Relaxed point defects in Cu3TaSe4 (P-43m)

Each is one defect in a periodic cell, named by the atoms that it adds and removes. Nearby atoms may have rearranged, and its site needn't be the most stable one. Unless it was free, the lattice is the bulk crystal's, which may come from another functional.

Se in place of one Ta atom (Cu18Se25Ta5, charge -7), loosely relaxed in r2SCAN:
48
Lattice="-5.6672 -5.6672 5.6672 -5.6672 5.6672 5.6672 -5.6672 0 -11.3344" pbc="T T T"
Ta -8.51 -2.816 -8.357
Se -7.086 1.462 -7.196
Se -9.89 -1.314 -7.033
Cu -8.549 2.713 -5.722
Cu -8.455 -2.769 -5.318
Se -10.161 -4.289 -4.645
Se -6.846 -1.277 -4.374
Se -9.925 1.291 -4.292
Cu -9.3 -2.885 -2.851
Cu -8.487 -0.39 -2.908
Cu -2.81 0.094 -2.94
Cu -11.389 2.674 -2.897
Ta -8.576 2.766 -2.892
Cu -5.744 2.82 -2.851
Cu -6.512 -2.895 -2.731
Cu -14.127 -0.02 -2.661
Se -10.04 4.161 -1.556
Se -7.914 -4.422 -1.494
Se -10.192 -1.153 -1.452
Se -7.16 1.423 -1.455
Se -12.746 1.441 -1.328
Se -4.153 -0.786 -1.248
Cu -8.85 -2.608 -0.145
Cu -8.606 2.813 -0.024
Se -10.041 1.341 1.154
Se -7.115 -1.344 1.286
Se -9.99 -4.16 1.365
Se -12.867 -1.477 1.352
Se -4.284 1.461 1.388
Se -7.272 4.132 1.481
Cu -14.625 -0.094 2.437
Cu -8.565 0.106 2.64
Ta -8.536 -2.756 2.689
Cu -5.689 -2.597 2.829
Cu -2.849 0.031 2.796
Cu -5.692 2.785 2.853
Ta -9.256 2.93 2.94
Se -7.085 -4.092 4.142
Se -9.951 -1.429 4.145
Se -7.333 1.587 4.137
Se -4.286 4.179 4.257
Se -10.776 1.733 4.502
Cu -8.549 -2.776 5.599
Cu -8.745 2.968 5.693
Se -7.183 -1.36 7.063
Se -7.139 4.184 7.097
Se -9.945 1.391 7.4
Ta -8.502 -2.813 8.449

Se in place of one Ta atom (Cu18Se25Ta5, charge -2, atomic moments summing to 0.8 μB), loosely relaxed in r2SCAN:
48
Lattice="-5.6672 -5.6672 5.6672 -5.6672 5.6672 5.6672 -5.6672 0 -11.3344" pbc="T T T"
Se -7.09 -1.416 -9.901
Ta -8.488 -2.826 -8.473
Se -9.896 -1.423 -7.072
Se -7.072 1.447 -7.111
Cu -8.491 2.825 -5.669
Cu -8.493 -2.828 -5.513
Se -10.068 -4.397 -4.468
Se -12.725 -1.415 -4.269
Se -6.988 -1.321 -4.342
Se -9.889 1.408 -4.241
Ta -14.135 -2.823 -2.859
Cu -11.23 -2.806 -2.867
Cu -5.817 -2.828 -2.84
Cu -8.497 -0.151 -2.844
Cu -14.114 0.012 -2.834
Cu -2.845 0.004 -2.823
Cu -11.32 2.817 -2.835
Ta -8.491 2.827 -2.842
Se -8.82 -3.18 -2.493
Se -15.555 -1.423 -1.443
Se -4.271 -1.421 -1.434
Se -12.752 1.447 -1.399
Se -7.088 1.408 -1.446
Se -9.894 4.242 -1.439
Se -10.07 -1.207 -1.275
Cu -8.486 -2.805 -0.093
Cu -8.49 2.82 -0.011
Se -9.902 -4.229 1.409
Se -12.756 -1.416 1.421
Se -7.077 -1.403 1.382
Se -9.925 1.449 1.427
Se -4.23 1.44 1.399
Se -7.093 4.243 1.421
Cu -11.326 -2.838 2.832
Ta -8.482 -2.819 2.791
Cu -5.649 -2.786 2.805
Cu -8.481 0.023 2.802
Cu -2.845 0.015 2.845
Cu -14.155 0.077 2.807
Ta -8.524 2.846 2.833
Cu -5.662 2.837 2.819
Se -7.066 -4.23 4.208
Se -9.885 -1.416 4.224
Se -7.093 1.445 4.251
Se -12.53 1.264 4.404
Cu -8.468 -2.824 5.635
Cu -8.519 2.872 5.67
Se -9.895 1.427 7.099

Se in place of one Ta atom (Cu18Se25Ta5, charge -4, atomic moments summing to 0.8 μB), loosely relaxed in r2SCAN:
48
Lattice="-5.6672 -5.6672 5.6672 -5.6672 5.6672 5.6672 -5.6672 0 -11.3344" pbc="T T T"
Se -7.061 -1.41 -9.875
Cu -8.51 0.045 -8.49
Ta -8.472 -2.782 -8.409
Se -9.921 -1.356 -7.069
Se -7.058 1.48 -7.141
Cu -8.512 2.811 -5.697
Cu -8.57 -2.768 -5.445
Se -10.228 -4.259 -4.534
Se -7.012 -1.334 -4.304
Se -9.908 1.389 -4.274
Cu -11.129 -2.764 -2.889
Cu -8.564 -0.221 -2.867
Cu -2.813 0.028 -2.878
Ta -8.527 2.816 -2.867
Cu -5.699 2.824 -2.85
Cu -5.928 -2.831 -2.788
Cu -14.083 0.027 -2.781
Cu -11.344 2.747 -2.828
Se -7.996 -3.866 -1.922
Se -7.129 1.389 -1.472
Se -9.954 4.209 -1.465
Se -4.222 -1.338 -1.439
Se -10.256 -1.094 -1.402
Se -12.782 1.476 -1.323
Cu -8.915 -2.527 -0.084
Cu -8.52 2.802 -0.035
Se -7.128 -1.407 1.293
Se -9.956 -4.217 1.368
Se -12.821 -1.401 1.404
Se -9.954 1.467 1.395
Se -4.224 1.453 1.37
Se -7.11 4.213 1.396
Cu -14.573 -0.045 2.489
Ta -8.48 -2.84 2.718
Cu -8.501 0.015 2.744
Cu -5.646 -2.727 2.78
Cu -5.674 2.828 2.811
Ta -8.571 2.856 2.826
Se -7.045 -4.211 4.158
Se -9.865 -1.464 4.173
Se -7.129 1.444 4.224
Se -11.645 1.233 4.757
Cu -8.445 -2.81 5.609
Cu -8.495 2.907 5.682
Se -7.078 -1.382 7.061
Se -9.827 1.453 7.181
Ta -8.457 -2.803 8.456
Se -9.902 -1.424 9.882

Se in place of one Ta atom (Cu18Se25Ta5, charge -6, atomic moments summing to 0.8 μB), loosely relaxed in r2SCAN:
48
Lattice="-5.6672 -5.6672 5.6672 -5.6672 5.6672 5.6672 -5.6672 0 -11.3344" pbc="T T T"
Ta -8.514 -2.807 -8.34
Se -7.152 1.486 -7.19
Se -9.923 -1.32 -7.029
Cu -8.64 2.709 -5.717
Cu -8.507 -2.764 -5.391
Se -10.157 -4.297 -4.565
Se -6.939 -1.211 -4.448
Se -9.992 1.299 -4.265
Se -12.779 4.2 -4.174
Cu -6.325 -2.847 -2.924
Cu -9.403 -2.745 -2.93
Cu -8.512 -0.292 -2.905
Cu -2.752 0.083 -2.899
Ta -8.564 2.716 -2.886
Cu -5.725 2.769 -2.889
Cu -11.389 2.688 -2.828
Cu -14.174 -0.011 -2.654
Se -7.852 -4.268 -1.725
Se -7.121 1.379 -1.467
Se -9.979 4.145 -1.521
Se -10.142 -1.147 -1.379
Se -12.778 1.428 -1.299
Se -4.023 -0.862 -1.195
Cu -8.772 -2.65 -0.135
Cu -8.549 2.769 -0.019
Se -10.02 1.368 1.202
Se -12.873 -1.54 1.328
Se -7.122 -1.37 1.288
Se -9.93 -4.215 1.356
Se -4.348 1.452 1.398
Se -7.242 4.179 1.423
Cu -14.584 -0.167 2.414
Ta -8.523 -2.777 2.707
Cu -8.577 0.062 2.65
Cu -5.689 -2.614 2.835
Cu -2.887 0.039 2.809
Cu -5.823 2.819 2.84
Ta -2.925 2.859 2.799
Ta -9.083 2.899 2.955
Se -9.975 -1.437 4.118
Se -7.08 -4.076 4.186
Se -7.311 1.501 4.182
Se -4.36 4.202 4.27
Se -10.851 1.803 4.515
Cu -8.606 -2.773 5.621
Cu -8.659 2.92 5.744
Se -7.237 -1.376 7.092
Se -9.936 1.423 7.362

Cu in place of one Se atom (Cu19Se23Ta6, charge +1), relaxed in r2SCAN:
48
Lattice="-5.6672 -5.6672 5.6672 -5.6672 5.6672 5.6672 -5.6672 0 -11.3344" pbc="T T T"
Se -7.089 1.405 -7.097
Cu -8.468 -2.8 -5.694
Cu -8.511 2.834 -5.679
Cu -9.968 -4.265 -4.295
Se -12.736 -1.464 -4.258
Se -9.93 1.415 -4.26
Se -7.093 -1.43 -4.231
Cu -8.51 0.005 -2.852
Ta -8.519 2.835 -2.857
Cu -11.374 -2.801 -2.774
Ta -8.496 -2.828 -2.835
Cu -2.841 -0.012 -2.832
Cu -11.343 2.826 -2.827
Se -9.927 4.275 -1.458
Se -7.098 -4.223 -1.436
Se -9.89 -1.431 -1.429
Se -4.254 -1.441 -1.431
Se -12.771 1.413 -1.405
Se -7.111 1.432 -1.438
Cu -8.504 -2.833 0.008
Cu -8.524 2.852 -0.017
Se -9.924 -4.242 1.42
Se -12.781 -1.4 1.405
Se -7.085 -1.438 1.424
Se -9.916 1.41 1.402
Se -4.268 1.399 1.418
Se -7.095 4.24 1.405
Cu -5.671 -2.868 2.82
Cu -11.347 -2.825 2.825
Ta -8.5 -2.845 2.837
Cu -14.158 -0.006 2.832
Cu -8.503 -0.012 2.841
Cu -2.857 -0.02 2.837
Cu -11.326 2.816 2.813
Ta -8.502 2.824 2.818
Cu -5.677 2.829 2.817
Ta -2.849 2.809 2.819
Se -7.089 1.419 4.237
Se -4.25 4.24 4.231
Se -7.087 -4.269 4.251
Se -4.263 -1.463 4.263
Se -9.916 -1.441 4.25
Cu -8.515 -2.867 5.664
Cu -8.505 2.827 5.654
Se -9.909 1.401 7.074
Se -7.098 4.236 7.089
Cu -8.489 -0.02 8.485
Ta -8.51 2.811 8.489

Cu in place of one Se atom (Cu19Se23Ta6, charge -1), relaxed in r2SCAN:
48
Lattice="-5.6672 -5.6672 5.6672 -5.6672 5.6672 5.6672 -5.6672 0 -11.3344" pbc="T T T"
Ta -8.45 2.803 -8.472
Se -7.216 1.325 -6.966
Cu -8.468 -2.803 -5.674
Cu -8.538 2.894 -5.621
Cu -9.893 -4.248 -4.499
Se -6.978 -1.296 -4.31
Se -12.731 4.266 -4.263
Se -12.647 -1.553 -4.199
Se -9.9 1.444 -4.217
Ta -8.504 -2.813 -2.994
Cu -5.682 -2.758 -2.874
Cu -8.412 0.017 -2.856
Cu -2.846 0.014 -2.85
Cu -11.349 2.801 -2.827
Ta -8.528 2.885 -2.791
Cu -11.01 -3.52 -2.478
Se -7.103 -4.211 -1.507
Se -9.904 -1.409 -1.518
Se -4.23 -1.42 -1.427
Se -12.788 1.426 -1.426
Se -7.054 1.469 -1.434
Se -10.016 4.137 -1.295
Cu -8.5 -2.793 -0.075
Cu -8.473 2.793 0.024
Se -9.913 -4.194 1.39
Se -7.074 -1.415 1.399
Se -9.906 1.423 1.44
Se -4.226 1.442 1.41
Se -7.083 4.259 1.41
Se -12.87 -1.327 1.481
Cu -5.65 -2.864 2.773
Cu -11.349 -2.765 2.785
Ta -8.485 -2.819 2.81
Cu -8.478 0.008 2.838
Cu -2.885 -0.024 2.826
Ta -8.485 2.841 2.828
Cu -5.636 2.859 2.803
Cu -14.852 0.34 3.194
Se -7.072 -4.246 4.217
Se -4.249 -1.483 4.229
Se -9.887 -1.418 4.244
Se -7.046 1.435 4.226
Cu -8.461 2.843 5.633
Cu -8.455 -2.815 5.668
Se -9.877 1.4 7.03
Cu -8.426 -0.027 8.424
Ta -8.483 2.83 8.454
Se -9.881 -1.387 9.872

Cu in place of one Se atom (Cu19Se23Ta6, charge -3), relaxed in r2SCAN:
48
Lattice="-5.6672 -5.6672 5.6672 -5.6672 5.6672 5.6672 -5.6672 0 -11.3344" pbc="T T T"
Se -7.03 -1.361 -9.912
Ta -8.472 -2.791 -8.525
Se -9.903 -1.461 -7.052
Se -7.085 1.423 -7.135
Cu -8.516 2.781 -5.667
Cu -8.629 -2.976 -5.629
Cu -10.061 -4.422 -4.338
Se -7.086 -1.445 -4.268
Se -12.733 -1.444 -4.232
Se -9.896 1.353 -4.237
Ta -8.643 -2.999 -2.964
Cu -11.304 -2.935 -2.918
Cu -11.319 2.776 -2.851
Cu -5.659 2.808 -2.852
Ta -14.186 -2.796 -2.81
Cu -5.725 -2.815 -2.808
Cu -8.437 -0.093 -2.779
Cu -2.812 0.021 -2.813
Ta -8.473 2.757 -2.827
Se -9.89 4.212 -1.474
Se -7.066 -4.246 -1.385
Se -15.592 -1.371 -1.381
Se -9.938 -1.421 -1.41
Se -4.255 -1.4 -1.433
Se -12.803 1.433 -1.416
Se -7.028 1.403 -1.371
Cu -8.481 -2.788 -0.054
Cu -8.509 2.803 -0.008
Se -9.882 -4.231 1.407
Se -12.783 -1.462 1.416
Se -7.087 -1.413 1.416
Se -9.932 1.43 1.444
Se -4.28 1.46 1.428
Se -7.104 4.256 1.408
Cu -14.23 0.002 2.726
Ta -8.491 -2.823 2.832
Cu -5.651 -2.804 2.817
Cu -8.494 0.01 2.843
Cu -2.884 0.015 2.839
Ta -8.517 2.853 2.827
Cu -5.683 2.887 2.853
Se -9.925 -1.414 4.242
Se -7.062 -4.211 4.271
Se -7.1 1.457 4.255
Cu -8.516 -2.791 5.675
Cu -8.481 2.915 5.656
Se -9.908 1.469 7.049
Cu -8.508 0.026 8.46

Cu in place of one Se atom (Cu19Se23Ta6, charge -2, atomic moments summing to 0.6 μB), relaxed in r2SCAN:
48
Lattice="-5.6672 -5.6672 5.6672 -5.6672 5.6672 5.6672 -5.6672 0 -11.3344" pbc="T T T"
Se -7.056 -1.381 -9.916
Ta -8.512 2.83 -8.472
Se -7.134 1.391 -7.069
Se -9.893 -1.508 -7.05
Cu -8.524 -2.976 -5.645
Cu -8.525 2.828 -5.649
Cu -10.037 -4.339 -4.37
Se -7.054 -1.369 -4.278
Se -12.693 -1.524 -4.216
Se -9.895 1.395 -4.231
Ta -8.62 -2.899 -2.988
Cu -11.297 -3.025 -2.796
Cu -5.72 -2.792 -2.844
Cu -8.427 -0.034 -2.793
Cu -2.835 0.007 -2.825
Cu -11.329 2.79 -2.846
Ta -8.498 2.823 -2.82
Se -7.116 -4.224 -1.453
Se -15.586 -1.384 -1.411
Se -9.929 -1.383 -1.432
Se -4.256 -1.416 -1.426
Se -12.778 1.402 -1.439
Se -7.054 1.449 -1.39
Se -9.941 4.219 -1.43
Cu -8.503 -2.779 -0.057
Cu -8.529 2.821 0
Se -9.895 -4.216 1.409
Se -12.801 -1.402 1.435
Se -7.077 -1.421 1.414
Se -9.931 1.425 1.439
Se -4.276 1.435 1.428
Se -7.107 4.25 1.41
Cu -11.333 -2.821 2.816
Ta -8.484 -2.828 2.823
Cu -5.647 -2.836 2.809
Cu -14.293 0.026 2.797
Cu -8.487 0.007 2.838
Ta -8.518 2.842 2.83
Cu -5.681 2.868 2.839
Cu -2.891 -0.011 2.852
Se -7.072 -4.242 4.246
Se -9.901 -1.421 4.245
Se -7.09 1.444 4.249
Cu -8.5 -2.833 5.671
Cu -8.487 2.879 5.653
Se -9.897 1.425 7.048
Cu -8.471 -0.02 8.44
Ta -8.471 2.838 8.469

Cu in place of one Ta atom (Cu19Se24Ta5, charge -4), relaxed in r2SCAN:
48
Lattice="-5.6672 -5.6672 5.6672 -5.6672 5.6672 5.6672 -5.6672 0 -11.3344" pbc="T T T"
Se -7.084 -1.422 -9.862
Ta -8.493 -2.829 -8.427
Cu -8.52 0.008 -8.449
Se -7.061 1.436 -7.105
Se -9.901 -1.425 -7.023
Cu -8.488 2.799 -5.669
Cu -8.478 -2.837 -5.458
Se -10.006 -4.346 -4.347
Se -12.711 -1.414 -4.256
Se -6.97 -1.326 -4.341
Se -9.894 1.39 -4.223
Ta -14.108 -2.831 -2.858
Cu -5.677 2.786 -2.872
Cu -8.504 -2.864 -2.826
Cu -11.159 -2.838 -2.844
Cu -5.866 -2.843 -2.823
Cu -8.508 -0.222 -2.844
Cu -14.118 0.012 -2.843
Cu -2.867 0.004 -2.805
Cu -11.322 2.795 -2.8
Ta -8.498 2.829 -2.837
Se -15.545 -1.434 -1.439
Se -4.294 -1.427 -1.418
Se -12.755 1.429 -1.375
Se -7.111 1.387 -1.444
Se -9.893 4.24 -1.431
Se -10.023 -1.341 -1.332
Cu -8.509 -2.836 -0.186
Cu -8.518 2.8 -0.002
Se -9.902 -4.25 1.384
Se -12.775 -1.424 1.426
Se -7.091 -1.411 1.363
Se -4.226 1.431 1.405
Se -7.116 4.235 1.428
Se -9.942 1.441 1.451
Ta -8.495 -2.829 2.754
Cu -5.664 -2.743 2.827
Cu -8.472 0.015 2.799
Cu -14.178 0.128 2.819
Cu -5.664 2.836 2.822
Ta -8.546 2.841 2.852
Se -7.082 -4.21 4.22
Se -9.917 -1.428 4.187
Se -12.675 1.312 4.338
Se -7.097 1.444 4.266
Cu -8.489 -2.777 5.635
Cu -8.519 2.89 5.692
Se -9.911 1.452 7.119

Cu in place of one Ta atom (Cu19Se24Ta5, charge -3, atomic moments summing to 0.8 μB), relaxed in r2SCAN:
48
Lattice="-5.6672 -5.6672 5.6672 -5.6672 5.6672 5.6672 -5.6672 0 -11.3344" pbc="T T T"
Se -7.086 -1.416 -9.882
Ta -8.495 -2.831 -8.46
Cu -8.517 0.006 -8.468
Se -9.912 -1.428 -7.06
Se -7.071 1.427 -7.094
Cu -8.492 2.81 -5.667
Cu -8.492 -2.838 -5.566
Se -9.96 -4.284 -4.32
Se -12.718 -1.433 -4.252
Se -7.064 -1.435 -4.256
Se -9.898 1.397 -4.226
Ta -14.12 -2.836 -2.851
Cu -14.128 0.006 -2.859
Cu -5.678 2.802 -2.867
Cu -11.222 -2.853 -2.814
Cu -8.528 -2.848 -2.802
Cu -5.755 -2.837 -2.816
Cu -8.513 -0.15 -2.822
Cu -2.852 0.002 -2.819
Cu -11.326 2.813 -2.815
Ta -8.499 2.835 -2.837
Se -15.549 -1.428 -1.443
Se -4.261 -1.423 -1.413
Se -12.755 1.426 -1.408
Se -7.104 1.401 -1.435
Se -9.899 4.253 -1.432
Se -9.997 -1.364 -1.336
Cu -8.504 -2.843 -0.107
Cu -8.512 2.817 -0.004
Se -9.907 -4.247 1.392
Se -12.775 -1.417 1.425
Se -7.088 -1.418 1.387
Se -9.917 1.433 1.438
Se -4.233 1.429 1.409
Se -7.103 4.241 1.42
Ta -8.5 -2.833 2.776
Cu -5.667 -2.783 2.822
Cu -8.476 0.009 2.813
Cu -14.183 0.111 2.83
Ta -8.524 2.841 2.842
Cu -5.662 2.838 2.819
Se -7.089 -4.221 4.227
Se -9.916 -1.428 4.201
Se -12.687 1.373 4.29
Se -7.089 1.44 4.256
Cu -8.499 -2.795 5.647
Cu -8.508 2.87 5.681
Se -9.911 1.442 7.101

Ta in place of one Se atom (Cu18Se23Ta7, charge +1), loosely relaxed in r2SCAN:
48
Lattice="-5.6672 -5.6672 5.6672 -5.6672 5.6672 5.6672 -5.6672 0 -11.3344" pbc="T T T"
Ta -8.461 -2.786 -8.513
Cu -8.623 0.035 -8.339
Se -9.903 -1.589 -6.974
Se -7.179 1.458 -6.99
Cu -8.644 2.964 -5.649
Cu -8.611 -3.345 -5.54
Se -7.192 -1.561 -4.324
Se -9.966 1.434 -4.288
Se -12.636 -1.603 -4.245
Cu -11.158 -3.458 -2.979
Cu -11.33 2.954 -2.959
Ta -8.513 -3.09 -2.873
Cu -5.667 -2.743 -2.873
Cu -8.561 -0.102 -2.926
Cu -2.896 0.101 -2.9
Ta -8.551 2.825 -2.87
Ta -14.165 -2.791 -2.801
Se -9.971 -1.561 -1.577
Se -4.266 -1.315 -1.464
Se -12.676 1.436 -1.526
Se -7.146 1.412 -1.51
Se -9.954 4.338 -1.496
Se -6.9 -4.04 -1.216
Cu -8.518 -2.678 -0.008
Cu -8.457 2.891 -0.041
Se -9.977 -4.083 1.405
Se -7.076 -1.329 1.449
Se -12.94 -1.225 1.387
Se -1.45 -1.224 1.442
Se -9.894 1.506 1.391
Se -7.102 4.344 1.378
Ta -15.364 0.423 1.461
Se -4.286 1.477 1.493
Cu -5.655 -2.828 2.808
Ta -8.506 -2.74 2.828
Ta -8.51 2.94 2.809
Cu -5.68 2.962 2.828
Cu -11.37 -2.709 2.898
Cu -8.49 0.103 2.852
Cu -13.72 -0.105 3.386
Se -7.113 -4.223 4.199
Se -9.896 -1.347 4.285
Se -7.093 1.562 4.251
Cu -8.507 2.99 5.65
Cu -8.513 -2.852 5.672
Se -9.839 1.487 7.039
Cu -8.358 0.02 8.356
Se -9.901 -1.236 9.877

Ta in place of one Se atom (Cu18Se23Ta7, charge +3, atomic moments summing to 1.4 μB), loosely relaxed in r2SCAN:
48
Lattice="-5.6672 -5.6672 5.6672 -5.6672 5.6672 5.6672 -5.6672 0 -11.3344" pbc="T T T"
Cu -8.558 0.095 -8.369
Se -7.127 1.518 -7.056
Cu -8.687 -2.75 -5.564
Cu -8.529 2.898 -5.607
Se -12.813 -1.369 -4.175
Se -7.129 -1.369 -4.195
Se -9.954 1.48 -4.192
Cu -10.366 -4.135 -4.147
Ta -8.509 -2.865 -2.859
Cu -11.316 3.04 -2.904
Ta -14.168 -2.755 -2.778
Cu -5.695 -2.777 -2.77
Cu -8.573 -0.005 -2.773
Cu -14.191 0.087 -2.768
Cu -2.88 0.063 -2.755
Ta -8.542 2.852 -2.762
Cu -5.644 2.751 -2.659
Se -9.992 -1.549 -1.54
Se -7.119 -4.19 -1.367
Se -4.305 -1.356 -1.353
Se -7.164 1.427 -1.369
Se -12.722 1.506 -1.361
Se -9.932 4.285 -1.352
Se -15.652 -1.272 -1.281
Cu -8.56 -2.761 0.009
Cu -8.503 2.874 0.074
Ta -14.261 0.246 0.252
Se -7.128 -1.37 1.446
Se -9.946 -4.198 1.464
Se -12.711 -1.389 1.47
Se -1.521 -1.324 1.477
Se -9.948 1.487 1.47
Se -4.256 1.495 1.496
Se -7.118 4.309 1.484
Cu -5.774 2.776 2.786
Ta -8.533 -2.77 2.871
Cu -5.731 -2.78 2.875
Ta -2.915 -2.743 2.883
Cu -14.332 0.098 2.895
Cu -8.535 0.06 2.877
Ta -8.55 2.906 2.902
Se -7.135 -4.173 4.325
Se -9.964 -1.362 4.284
Se -4.329 -1.36 4.302
Se -7.134 1.477 4.312
Cu -8.562 -2.729 5.727
Cu -8.56 2.898 5.717
Se -9.947 1.493 7.151

Ta in place of one Se atom (Cu18Se23Ta7, charge +5), loosely relaxed in r2SCAN:
48
Lattice="-5.6672 -5.6672 5.6672 -5.6672 5.6672 5.6672 -5.6672 0 -11.3344" pbc="T T T"
Se -9.881 -1.418 -7.108
Se -7.108 1.39 -7.055
Cu -8.16 -2.485 -5.826
Cu -8.499 2.859 -5.593
Ta -11.069 -5.478 -5.22
Se -12.567 -1.566 -4.15
Se -9.876 1.399 -4.218
Se -7.043 -1.371 -4.112
Cu -11.107 -3.586 -3.154
Ta -8.53 -2.882 -2.889
Cu -13.969 0.035 -2.874
Ta -14.129 2.857 -2.86
Cu -11.303 2.862 -2.928
Cu -2.897 -0.037 -2.77
Ta -8.534 2.899 -2.798
Ta -14.114 -2.772 -2.73
Cu -8.518 0.001 -2.716
Se -9.949 -1.58 -1.471
Se -4.295 -1.462 -1.396
Se -12.675 1.512 -1.445
Se -7.109 1.519 -1.386
Se -10.029 4.287 -1.434
Se -15.576 -1.232 -1.296
Cu -8.505 -2.896 0
Cu -8.551 2.9 0.018
Se -1.424 -1.347 1.281
Se -7.05 -1.529 1.447
Se -9.877 1.398 1.437
Se -9.912 -4.201 1.533
Se -12.934 -1.227 1.463
Se -4.278 1.588 1.516
Se -7.111 4.316 1.451
Cu -14.918 0.191 2.449
Cu -5.589 -2.892 2.834
Cu -8.413 -0.023 2.821
Ta -8.495 2.837 2.838
Ta -8.429 -2.874 2.922
Cu -11.335 -2.732 2.902
Cu -2.916 0.095 2.853
Cu -11.354 2.739 2.864
Cu -5.682 2.977 2.896
Se -12.88 1.345 4.156
Se -9.822 -1.406 4.267
Se -7.032 1.462 4.256
Se -6.902 -4.288 4.478
Cu -8.553 2.77 5.613
Cu -8.468 -2.77 5.767
Se -9.833 1.373 7.108

Ta in place of one Se atom (Cu18Se23Ta7, charge -1), relaxed in r2SCAN:
48
Lattice="-5.6672 -5.6672 5.6672 -5.6672 5.6672 5.6672 -5.6672 0 -11.3344" pbc="T T T"
Se -7.04 -1.334 -9.928
Se -7.139 1.454 -7.099
Cu -8.587 -2.934 -5.672
Cu -8.543 2.846 -5.636
Ta -10.122 -4.531 -4.455
Se -7.113 -1.464 -4.288
Se -9.912 1.383 -4.24
Ta -8.661 -3.025 -2.991
Cu -11.348 -2.943 -2.918
Cu -11.314 2.83 -2.86
Cu -5.737 -2.844 -2.832
Cu -8.508 -0.11 -2.84
Cu -2.845 -0.002 -2.82
Ta -8.479 2.755 -2.811
Cu -5.651 2.768 -2.797
Se -12.773 1.446 -1.457
Se -9.956 -1.471 -1.44
Se -4.288 -1.413 -1.441
Se -15.61 -1.337 -1.379
Se -7.087 1.336 -1.409
Se -9.893 4.192 -1.426
Cu -8.488 -2.835 -0.059
Cu -8.495 2.769 0.009
Se -9.892 -4.242 1.42
Se -7.093 -1.431 1.407
Se -9.933 1.408 1.44
Se -4.288 1.473 1.447
Se -7.116 4.241 1.413
Se -12.756 -1.475 1.458
Ta -8.48 -2.84 2.825
Cu -5.653 -2.828 2.81
Ta -2.795 -2.778 2.792
Cu -14.217 -0.036 2.793
Cu -8.491 -0.001 2.839
Cu -2.872 0.038 2.836
Ta -8.536 2.838 2.832
Cu -5.702 2.888 2.863
Se -9.907 -1.438 4.239
Se -4.24 -1.447 4.239
Se -12.759 1.378 4.241
Se -7.063 -4.253 4.261
Se -7.104 1.454 4.265
Cu -8.487 2.932 5.643
Cu -8.51 -2.839 5.669
Se -9.886 1.484 7.04
Se -7.102 -1.445 7.097
Ta -8.549 -2.775 8.536
Cu -8.509 0.048 8.462

Ta in place of one Se atom (Cu18Se23Ta7, charge -3, atomic moments summing to 1.3 μB), relaxed in r2SCAN:
48
Lattice="-5.6672 -5.6672 5.6672 -5.6672 5.6672 5.6672 -5.6672 0 -11.3344" pbc="T T T"
Se -6.98 -1.305 -9.934
Ta -8.449 -2.75 -8.536
Se -7.128 1.461 -7.105
Cu -8.687 -2.916 -5.716
Cu -8.536 2.837 -5.633
Ta -10.195 -4.59 -4.521
Se -7.136 -1.493 -4.297
Se -9.9 1.364 -4.239
Ta -8.722 -3.093 -3.048
Cu -11.391 -2.935 -2.991
Cu -11.305 2.799 -2.856
Cu -5.753 -2.838 -2.815
Ta -14.21 -2.748 -2.782
Cu -8.504 -0.141 -2.816
Cu -2.82 0.002 -2.786
Ta -8.465 2.738 -2.804
Cu -5.639 2.749 -2.796
Se -9.974 -1.51 -1.447
Se -4.273 -1.409 -1.418
Se -7.056 1.314 -1.381
Se -12.789 1.46 -1.436
Se -9.883 4.156 -1.401
Se -15.62 -1.304 -1.332
Cu -8.486 -2.85 -0.069
Cu -8.469 2.755 0.025
Se -9.869 -4.268 1.434
Se -7.103 -1.42 1.395
Se -4.283 1.499 1.439
Se -7.1 4.253 1.433
Se -12.73 -1.497 1.459
Se -9.933 1.409 1.455
Ta -8.468 -2.844 2.838
Cu -5.649 -2.804 2.8
Cu -14.247 -0.081 2.754
Cu -8.49 0.002 2.839
Cu -2.838 0.06 2.788
Ta -8.531 2.837 2.84
Cu -5.69 2.898 2.882
Se -9.908 -1.425 4.232
Se -4.252 -1.364 4.191
Se -12.776 1.354 4.223
Se -7.028 -4.229 4.296
Se -7.084 1.448 4.27
Cu -8.504 -2.808 5.677
Cu -8.453 2.93 5.658
Se -9.887 1.5 7.046
Se -7.128 -1.373 7.095
Cu -8.54 0.063 8.496

Ta in place of one Se atom (Cu18Se23Ta7, charge +2, atomic moments summing to 0.7 μB), loosely relaxed in r2SCAN:
48
Lattice="-5.6672 -5.6672 5.6672 -5.6672 5.6672 5.6672 -5.6672 0 -11.3344" pbc="T T T"
Cu -8.559 0.112 -8.385
Se -7.129 1.531 -7.06
Cu -8.731 -2.776 -5.559
Cu -8.53 2.892 -5.601
Se -7.104 -1.379 -4.225
Se -12.813 -1.343 -4.169
Se -9.952 1.47 -4.18
Cu -10.366 -4.15 -4.117
Ta -8.494 -2.913 -2.902
Cu -11.314 3.029 -2.873
Cu -5.703 -2.781 -2.765
Ta -14.17 -2.734 -2.773
Cu -8.552 -0.038 -2.804
Cu -14.197 0.102 -2.764
Cu -2.878 0.068 -2.757
Cu -5.645 2.743 -2.654
Ta -8.541 2.843 -2.749
Se -9.97 -1.582 -1.573
Se -7.106 -4.23 -1.37
Se -4.307 -1.352 -1.358
Se -7.161 1.408 -1.362
Se -12.731 1.518 -1.369
Se -15.652 -1.265 -1.272
Se -9.924 4.259 -1.319
Cu -8.548 -2.791 -0.012
Cu -8.503 2.847 0.081
Ta -14.275 0.281 0.285
Se -7.142 -1.362 1.437
Se -9.946 -4.198 1.46
Se -12.724 -1.4 1.484
Se -1.496 -1.313 1.485
Se -9.947 1.475 1.481
Se -4.256 1.52 1.49
Se -7.126 4.309 1.48
Cu -5.777 2.794 2.789
Ta -8.538 -2.763 2.863
Cu -5.729 -2.757 2.874
Ta -2.909 -2.722 2.887
Cu -14.368 0.083 2.881
Cu -8.534 0.062 2.884
Ta -8.554 2.907 2.901
Se -7.135 -4.156 4.32
Se -9.968 -1.361 4.284
Se -4.322 -1.33 4.289
Se -7.134 1.49 4.317
Cu -8.556 -2.706 5.726
Cu -8.556 2.915 5.72
Se -9.949 1.514 7.151
